Relaxed crystal structures

CaFeReO6 (Pc), relaxed in HSE06:
{"group": "Pc", "cell": {"a": 5.285, "b": 5.42, "c": 9.229, "beta": 124.98}, "sites": [["Ca", "2a", 0, 0.1962, 0], ["Fe", "2a", 0.251, 0.2529, 0.7499], ["Re", "2a", 0.7413, 0.2628, 0.2502], ["O", "2a", 0.0291, 0.0419, 0.2742], ["O", "2a", 0.4104, 0.4495, 0.2069], ["O", "2a", 0.4888, 0.0175, 0.7167], ["O", "2a", 0.5676, 0.2651, 0.0068], ["O", "2a", 0.9148, 0.2415, 0.4872], ["O", "2a", 0.9676, 0.4644, 0.7853]]}

Ca2FeMoO6 (P21/c), relaxed in HSE06:
{"group": "P2_1/c", "cell": {"a": 5.398, "b": 5.498, "c": 9.373, "beta": 124.72}, "sites": [["Ca", "4e", 0.2379, 0.048, 0.7463], ["Fe", "2a", 0, 0, 0], ["Mo", "2d", 0.5, 0, 0.5], ["O", "4e", 0.1606, 0.2047, 0.4559], ["O", "4e", 0.2664, 0.7176, 0.4573], ["O", "4e", 0.3339, 0.0246, 0.2507]]}

CaFeSi2O6 (C2/c), relaxed in HSE06:
{"group": "C2/c", "cell": {"a": 9.869, "b": 9.057, "c": 5.271, "beta": 105.13}, "sites": [["Ca", "4e", 0, 0.2024, 0.25], ["Fe", "4e", 0, 0.5922, 0.25], ["Si", "8f", 0.2119, 0.092, 0.7647], ["O", "8f", 0.1198, 0.4093, 0.1538], ["O", "8f", 0.1356, 0.2452, 0.6769], ["O", "8f", 0.1507, 0.0174, 0.0016]]}

CaMn2O4 (Pbcm), relaxed in HSE06:
{"group": "Pbcm", "cell": {"a": 3.173, "b": 9.99, "c": 9.657}, "sites": [["Ca", "4d", 0.1728, 0.1493, 0.25], ["Mn", "8e", 0.3035, 0.612, 0.5683], ["O", "4c", 0.0746, 0.25, 0], ["O", "4d", 0.316, 0.8171, 0.25], ["O", "8e", 0.3069, 0.5281, 0.1073]]}

CaMnSi2O6 (C2/c), relaxed in HSE06:
{"group": "C2/c", "cell": {"a": 9.986, "b": 9.149, "c": 5.303, "beta": 105.61}, "sites": [["Ca", "4e", 0, 0.2009, 0.25], ["Mn", "4e", 0, 0.5949, 0.25], ["Si", "8f", 0.2125, 0.0916, 0.7598], ["O", "8f", 0.1208, 0.4068, 0.1546], ["O", "8f", 0.136, 0.2427, 0.6722], ["O", "8f", 0.1527, 0.0158, -0.0052]]}

CaFeO2 (P-421m), relaxed in HSE06:
{"group": "P-42_1m", "cell": {"a": 5.481, "c": 3.412}, "sites": [["Ca", "2c", 0, 0.5, 0.417], ["Fe", "2a", 0, 0, 0], ["O", "4e", 0.2222, 0.7222, 0.8871]]}

Ca3Mn2O7 (Cmc21), relaxed in HSE06:
{"group": "Cmc2_1", "cell": {"a": 19.266, "b": 5.232, "c": 5.224}, "sites": [["Ca", "4a", 0, 0.2521, 0], ["Ca", "8b", 0.1863, 0.2568, 0.9505], ["Mn", "8b", 0.098, 0.2491, 0.4726], ["O", "4a", 0, 0.1969, 0.4646], ["O", "8b", 0.0874, 0.4645, 0.7586], ["O", "8b", 0.1072, 0.0347, 0.1885], ["O", "8b", 0.1951, 0.2893, 0.478]]}

Ca2MnTaO6 (P21/m), relaxed in HSE06:
{"group": "P2_1/m", "cell": {"a": 5.462, "b": 7.606, "c": 5.681, "beta": 94.54}, "sites": [["Ca", "2e", 0.0052, 0.25, 0.4326], ["Ca", "2e", 0.4825, 0.25, 0.9544], ["Mn", "2a", 0, 0, 0], ["Ta", "2d", 0.5, 0, 0.5], ["O", "2e", 0.5972, 0.25, 0.5269], ["O", "2e", 0.9101, 0.25, 0.0239], ["O", "4f", 0.222, 0.0474, 0.6852], ["O", "4f", 0.2935, 0.0468, 0.2024]]}

Ca4GdO(BO3)3 (Cm), relaxed in HSE06:
{"group": "Cm", "cell": {"a": 8.089, "b": 16.035, "c": 3.56, "beta": 101.37}, "sites": [["Ca", "4b", 0, 0.1128, 0], ["Ca", "4b", 0.1225, 0.318, 0.3314], ["Gd", "2a", 0.3595, 0, 0.6756], ["B", "2a", 0.734, 0, 0.374], ["B", "4b", 0.3078, 0.1949, 0.7535], ["O", "2a", 0.1866, 0, 0.0948], ["O", "2a", 0.5602, 0, 0.281], ["O", "4b", 0.1512, 0.1722, 0.5564], ["O", "4b", 0.3196, 0.4257, 0.4203], ["O", "4b", 0.3256, 0.2696, 0.9439], ["O", "4b", 0.4452, 0.1433, 0.7555]]}
